Relaxed structures: BiNO2F6

Hydrostatic pressure was applied to BiNO2F6. The atoms and the lattice relaxed at each pressure.

BiNO2F6 (Cmmm), relaxed in rVV10 (our DFT code) (doubtful: two programs disagree under rVV10):
{"group": "Cmmm", "cell": {"a": 6.988, "b": 7.049, "c": 5.781}, "sites": [["Bi", "2a", 0, 0, 0], ["F", "4g", 0.209, 0.5, 0], ["F", "8n", 0, 0.1993, 0.2582], ["N", "2c", 0, 0.5, 0.5], ["O", "4h", 0.1618, 0.5, 0.5]]}

BiNO2F6 (Cmmm), relaxed in r2SCAN+D3(BJ) (our DFT code) (doubtful: two programs disagree under rVV10):
{"group": "Cmmm", "cell": {"a": 6.918, "b": 7.054, "c": 5.729}, "sites": [["Bi", "2a", 0, 0, 0], ["F", "4i", 0, 0.2822, 0], ["F", "8o", 0.1995, 0, 0.2543], ["N", "2c", 0, 0.5, 0.5], ["O", "4j", 0, 0.3421, 0.5]]}

BiNO2F6 (Cmmm), relaxed in PBEsol+D3(BJ) (SIESTA) (doubtful: it relaxed to a cell whose proportions differ from the given one's by over 8%):
{"group": "Cmmm", "cell": {"a": 6.743, "b": 6.983, "c": 5.758}, "sites": [["Bi", "2a", 0, 0, 0], ["F", "4g", 0.198, 0.5, 0], ["F", "8n", 0, 0.1987, 0.2636], ["N", "2c", 0, 0.5, 0.5], ["O", "4h", 0.1706, 0.5, 0.5]]}

BiNO2F6 (Cmmm), at 1.5 GPa, relaxed in HSE06+D3 (VASP) (doubtful: two programs disagree under rVV10):
{"group": "Cmmm", "cell": {"a": 6.879, "b": 6.922, "c": 5.706}, "sites": [["Bi", "2a", 0, 0, 0], ["F", "4g", 0.2122, 0.5, 0], ["F", "8n", 0, 0.198, 0.2545], ["N", "2c", 0, 0.5, 0.5], ["O", "4h", 0.1629, 0.5, 0.5]]}

BiNO2F6 (Cmmm), at 1.5 GPa, relaxed in rVV10 (our DFT code) (doubtful: two programs disagree under rVV10):
{"group": "Cmmm", "cell": {"a": 6.697, "b": 6.972, "c": 5.725}, "sites": [["Bi", "2a", 0, 0, 0], ["F", "4g", 0.1975, 0.5, 0], ["F", "8n", 0, 0.1998, 0.2617], ["N", "2c", 0, 0.5, 0.5], ["O", "4h", 0.1688, 0.5, 0.5]]}

BiNO2F6 (Cmmm), at 1.5 GPa, relaxed in r2SCAN+D3(BJ) (our DFT code) (doubtful: two programs disagree under rVV10):
{"group": "Cmmm", "cell": {"a": 6.706, "b": 6.865, "c": 5.666}, "sites": [["Bi", "2a", 0, 0, 0], ["F", "4g", 0.2039, 0.5, 0], ["F", "8n", 0, 0.1994, 0.2582], ["N", "2c", 0, 0.5, 0.5], ["O", "4h", 0.1661, 0.5, 0.5]]}

BiNO2F6 (Cmmm), at 1.5 GPa, relaxed in PBEsol+D3(BJ) (SIESTA):
{"group": "Cmmm", "cell": {"a": 6.562, "b": 6.885, "c": 5.707}, "sites": [["Bi", "2a", 0, 0, 0], ["F", "4g", 0.1907, 0.5, 0], ["F", "8n", 0, 0.1999, 0.2667], ["N", "2c", 0, 0.5, 0.5], ["O", "4h", 0.1753, 0.5, 0.5]]}

BiNO2F6 (Cmmm), at 3 GPa, relaxed in HSE06+D3 (VASP) (doubtful: two programs disagree under rVV10):
{"group": "Cmmm", "cell": {"a": 6.665, "b": 6.856, "c": 5.656}, "sites": [["Bi", "2a", 0, 0, 0], ["F", "4g", 0.2037, 0.5, 0], ["F", "8n", 0, 0.1987, 0.2573], ["N", "2c", 0, 0.5, 0.5], ["O", "4h", 0.1681, 0.5, 0.5]]}

BiNO2F6 (Cmmm), at 3 GPa, relaxed in rVV10 (our DFT code) (doubtful: two programs disagree under rVV10):
{"group": "Cmmm", "cell": {"a": 6.555, "b": 6.897, "c": 5.68}, "sites": [["Bi", "2a", 0, 0, 0], ["F", "4g", 0.1919, 0.5, 0], ["F", "8n", 0, 0.2008, 0.264], ["N", "2c", 0, 0.5, 0.5], ["O", "4h", 0.1724, 0.5, 0.5]]}

BiNO2F6 (Cmmm), at 3 GPa, relaxed in r2SCAN+D3(BJ) (our DFT code) (doubtful: two programs disagree under rVV10):
{"group": "Cmmm", "cell": {"a": 6.544, "b": 6.8, "c": 5.619}, "sites": [["Bi", "2a", 0, 0, 0], ["F", "4g", 0.1974, 0.5, 0], ["F", "8n", 0, 0.2002, 0.2608], ["N", "2c", 0, 0.5, 0.5], ["O", "4h", 0.1702, 0.5, 0.5]]}

BiNO2F6 (Cmmm), at 3 GPa, relaxed in PBEsol+D3(BJ) (SIESTA):
{"group": "Cmmm", "cell": {"a": 6.45, "b": 6.807, "c": 5.672}, "sites": [["Bi", "2a", 0, 0, 0], ["F", "4g", 0.1863, 0.5, 0], ["F", "8n", 0, 0.2009, 0.2689], ["N", "2c", 0, 0.5, 0.5], ["O", "4h", 0.1783, 0.5, 0.5]]}

BiNO2F6 (Cmmm), at 6 GPa, relaxed in HSE06+D3 (VASP) (doubtful: two programs disagree under rVV10):
{"group": "Cmmm", "cell": {"a": 6.441, "b": 6.725, "c": 5.58}, "sites": [["Bi", "2a", 0, 0, 0], ["F", "4g", 0.1949, 0.5, 0], ["F", "8n", 0, 0.2008, 0.2613], ["N", "2c", 0, 0.5, 0.5], ["O", "4h", 0.1739, 0.5, 0.5]]}

BiNO2F6 (Cmmm), at 6 GPa, relaxed in rVV10 (our DFT code) (doubtful: two programs disagree under rVV10):
{"group": "Cmmm", "cell": {"a": 6.387, "b": 6.771, "c": 5.608}, "sites": [["Bi", "2a", 0, 0, 0], ["F", "4g", 0.1857, 0.5, 0], ["F", "8n", 0, 0.2027, 0.2675], ["N", "2c", 0, 0.5, 0.5], ["O", "4h", 0.1768, 0.5, 0.5]]}

BiNO2F6 (Cmmm), at 6 GPa, relaxed in r2SCAN+D3(BJ) (our DFT code) (doubtful: two programs disagree under rVV10):
{"group": "Cmmm", "cell": {"a": 6.363, "b": 6.686, "c": 5.547}, "sites": [["Bi", "2a", 0, 0, 0], ["F", "4g", 0.1903, 0.5, 0], ["F", "8n", 0, 0.2019, 0.2644], ["N", "2c", 0, 0.5, 0.5], ["O", "4h", 0.1749, 0.5, 0.5]]}

BiNO2F6 (Cmmm), at 6 GPa, relaxed in PBEsol+D3(BJ) (SIESTA):
{"group": "Cmmm", "cell": {"a": 6.304, "b": 6.663, "c": 5.612}, "sites": [["Bi", "2a", 0, 0, 0], ["F", "4g", 0.181, 0.5, 0], ["F", "8n", 0, 0.2029, 0.2722], ["N", "2c", 0, 0.5, 0.5], ["O", "4h", 0.1824, 0.5, 0.5]]}
